Relaxed structures from a DFT study of one Na atom on free-standing monolayer 1H-MoTe2 with two Te vacancies, one in each face and as close as they can be

They can include metastable forms and reference structures, such as a clean host or a free molecule. Learned potentials proposed many of the starting structures, and made any amorphous part.

A slab (Mo21NaTe40, net moment 1 μB), relaxed in r2SCAN+rVV10:
62
Lattice="15.928 3.0653 0 -10.6187 12.2614 0 0 0 18" pbc="T T F"
Te 5.304 3.059 6.106
Te 8.88 3.077 6.118
Te 12.506 3.073 6.119
Te -3.533 6.089 6.12
Te 0.008 6.099 6.12
Te 3.527 6.095 6.123
Te 7.072 6.149 6.116
Te 10.62 6.14 6.108
Te -5.327 9.195 6.103
Te -1.774 9.19 6.116
Te 1.802 9.234 6.121
Te 5.301 9.235 6.108
Te 8.812 9.252 6.124
Te -7.193 12.257 6.114
Te -3.569 12.269 6.117
Te 0.011 12.27 6.102
Te 3.64 12.437 6.131
Te 6.967 12.439 6.136
Te -1.71 2.87 6.173
Te 1.713 2.858 6.179
Mo 1.512 0.686 7.919
Mo 5.26 1.033 7.905
Mo 14.422 3.769 7.918
Mo 0.003 4.04 7.909
Mo 3.537 4.027 7.911
Mo 7.082 4.09 7.904
Mo 10.667 4.108 7.905
Mo -1.772 7.135 7.906
Mo 12.394 7.094 7.91
Mo -5.305 7.159 7.908
Mo 1.778 7.161 7.907
Mo 5.293 7.171 7.908
Mo 8.843 7.178 7.906
Mo -7.09 10.234 7.905
Mo -3.562 10.215 7.902
Mo 0.003 10.232 7.901
Mo 3.583 10.3 7.903
Mo 7.022 10.301 7.905
Mo -1.764 13.282 7.901
Mo 1.778 13.304 7.902
Mo 5.303 13.79 7.902
Te -1.728 2.868 9.635
Te 1.731 2.857 9.63
Te 5.316 3.057 9.704
Te 8.88 3.074 9.687
Te 12.492 3.061 9.696
Te -3.535 6.093 9.693
Te 0.008 6.125 9.675
Te 3.529 6.099 9.691
Te 7.073 6.147 9.693
Te 10.611 6.138 9.703
Te -5.325 9.198 9.704
Te -1.776 9.199 9.688
Te 1.803 9.244 9.683
Te 5.3 9.239 9.7
Te 8.809 9.253 9.686
Te -7.178 12.247 9.703
Te -3.565 12.269 9.686
Te 0.009 12.269 9.7
Te 3.639 12.437 9.671
Te 6.967 12.439 9.669
Na 0.011 4.016 11.898

A slab (Mo21NaTe40, net moment 1 μB), relaxed in r2SCAN+rVV10:
62
Lattice="15.928 3.0653 0 -10.6187 12.2614 0 0 0 18" pbc="T T F"
Te -1.64 2.88 6.696
Te 1.753 2.95 6.676
Te 5.343 3.045 6.667
Te 8.941 3.055 6.685
Te 12.621 3.053 6.701
Te -3.5 6.07 6.686
Te 0.03 6.099 6.662
Te 3.563 6.085 6.677
Te 7.123 6.115 6.674
Te 10.683 6.104 6.672
Te -5.32 9.189 6.664
Te -1.755 9.181 6.676
Te 1.811 9.195 6.677
Te 5.33 9.188 6.664
Te 8.847 9.216 6.684
Te -7.238 12.28 6.712
Te -3.559 12.257 6.681
Te 0.03 12.255 6.663
Te 3.614 12.332 6.67
Te 6.967 12.391 6.717
Mo 1.42 0.927 8.459
Mo 5.269 1.03 8.465
Mo 14.621 3.827 8.469
Mo 3.563 4.023 8.464
Mo 0.046 4.051 8.464
Mo 7.129 4.067 8.465
Mo 10.746 4.079 8.468
Mo -5.284 7.144 8.464
Mo -1.731 7.122 8.462
Mo 1.793 7.128 8.463
Mo 5.337 7.135 8.465
Mo 8.896 7.143 8.467
Mo 12.463 7.058 8.468
Mo -7.094 10.221 8.462
Mo -3.546 10.201 8.462
Mo 0.028 10.216 8.462
Mo 3.595 10.233 8.464
Mo 7.045 10.248 8.466
Mo -1.742 13.259 8.464
Mo 1.815 13.261 8.464
Mo 5.193 13.634 8.459
Te -1.639 2.89 10.233
Te 1.751 2.956 10.246
Te 12.613 3.045 10.228
Te 8.937 3.052 10.245
Te -3.5 6.076 10.242
Te 3.562 6.087 10.249
Te -1.755 9.181 10.247
Te 1.808 9.194 10.247
Te 8.85 9.216 10.245
Te -7.236 12.276 10.209
Te -3.556 12.254 10.246
Te 6.972 12.392 10.205
Te 5.347 3.048 10.262
Te 0.029 6.103 10.262
Te 7.122 6.115 10.255
Te 10.678 6.108 10.262
Te -5.317 9.189 10.259
Te 5.328 9.183 10.264
Te 0.027 12.251 10.262
Te 3.608 12.33 10.252
Na -10.545 12.226 11.338

A slab (Mo21NaTe40, net moment 1 μB), relaxed in r2SCAN+rVV10:
62
Lattice="15.928 3.0653 0 -10.6187 12.2614 0 0 0 18" pbc="T T F"
Te 12.35 2.967 6.9
Te 1.78 3.217 6.905
Te 3.567 6.323 6.87
Te -5.279 9.114 6.943
Te -3.478 12.157 6.873
Te 3.419 12.315 6.888
Te 8.792 3.044 6.968
Te -3.521 5.987 6.986
Te 0.016 6.122 6.985
Te 7.065 6.143 6.978
Te 10.625 6.096 6.977
Te -1.789 9.115 6.964
Te 1.741 9.232 6.951
Te 5.312 9.312 6.977
Te 8.798 9.255 6.997
Te -7.066 12.174 6.972
Te -0.077 12.215 6.951
Te -1.64 2.728 7.056
Te 5.181 2.999 7.082
Te 6.849 12.57 7.073
Mo 3.136 1.862 8.79
Mo 14.167 3.475 8.766
Mo 10.584 4.045 8.757
Mo 0.034 4.064 8.767
Mo 7.04 4.082 8.764
Mo 3.437 4.466 8.772
Mo 12.442 6.984 8.768
Mo -5.279 7.103 8.765
Mo -1.774 7.081 8.762
Mo 1.804 7.206 8.765
Mo 5.304 7.226 8.763
Mo 8.84 7.163 8.762
Mo -6.978 10.133 8.775
Mo -3.531 10.176 8.765
Mo -0.046 10.186 8.759
Mo 3.488 10.263 8.759
Mo 7.017 10.362 8.768
Mo -5.116 13.014 8.774
Mo -1.831 13.237 8.759
Mo 1.657 13.233 8.76
Mo 4.757 13.61 8.764
Te -1.648 2.734 10.49
Te 5.198 3.01 10.464
Te 8.798 3.044 10.55
Te -3.52 5.991 10.543
Te 0.012 6.133 10.546
Te 7.066 6.145 10.546
Te 10.616 6.091 10.547
Te 8.801 9.25 10.532
Te 5.306 9.308 10.548
Te 6.851 12.562 10.469
Te 12.337 2.968 10.611
Te -5.267 9.105 10.594
Te -1.784 9.116 10.558
Te 1.74 9.236 10.568
Te -7.01 12.158 10.609
Te -0.076 12.214 10.566
Te 3.413 12.307 10.624
Te 1.786 3.264 10.662
Te 3.571 6.339 10.66
Te -3.456 12.154 10.657
Na 0.444 0.27 11.13

A slab (Mo21NaTe40, net moment 1 μB), relaxed in r2SCAN+rVV10:
62
Lattice="15.928 3.0653 0 -10.6187 12.2614 0 0 0 18" pbc="T T F"
Te 8.741 3.016 7.102
Te -1.67 3.131 7.133
Te 1.789 3.172 7.062
Te -3.448 6.246 7.067
Te 9.059 9.072 7.091
Te -1.766 9.23 7.149
Te 1.705 9.199 7.095
Te -7.106 12.231 7.088
Te -3.577 12.244 7.143
Te 7.239 12.191 7.098
Te 12.377 2.938 7.191
Te 7.132 6.147 7.202
Te 3.592 6.241 7.161
Te -0.146 12.206 7.175
Te 3.481 12.347 7.215
Te 5.242 3.046 7.334
Te 10.806 6.05 7.337
Te 0.032 6.172 7.319
Te -5.29 9.181 7.329
Te 5.37 9.344 7.333
Mo 2.286 1.399 9
Mo 10.443 3.793 9
Mo 0.1 4.006 9
Mo 7.14 4.109 9
Mo 3.405 4.263 9
Mo -3.266 4.431 9
Mo 12.834 4.893 9
Mo -5.195 6.986 8.999
Mo 5.36 7.164 9
Mo 8.914 7.161 9
Mo -1.845 7.272 9
Mo 1.882 7.279 9
Mo -0.021 10.162 9
Mo 3.245 10.229 9
Mo 7.554 10.171 8.999
Mo -7.171 10.294 8.999
Mo -3.431 10.281 8.999
Mo 5.427 11.683 8.999
Mo -5.324 13.088 8.999
Mo 1.537 13.151 9
Mo -1.893 13.298 9
Na 4.777 14.98 9.006
Te 5.242 3.045 10.665
Te 10.806 6.051 10.663
Te 0.032 6.172 10.68
Te -5.291 9.181 10.669
Te 5.37 9.344 10.666
Te 12.377 2.938 10.809
Te 7.132 6.147 10.797
Te 3.592 6.241 10.838
Te -0.146 12.206 10.825
Te 3.482 12.347 10.784
Te 8.74 3.016 10.898
Te -1.671 3.131 10.867
Te 1.789 3.172 10.938
Te -3.448 6.246 10.932
Te 9.059 9.073 10.907
Te -1.767 9.23 10.851
Te 1.705 9.199 10.904
Te -7.106 12.23 10.911
Te -3.577 12.244 10.856
Te 7.238 12.191 10.9
